Relaxed crystal structures

YSi2 (Cmmm), relaxed in r2SCAN:
{"group": "Cmmm", "cell": {"a": 3.85, "b": 7.485, "c": 4.018}, "sites": [["Y", "2a", 0, 0, 0], ["Si", "4j", 0, 0.3393, 0.5]]}
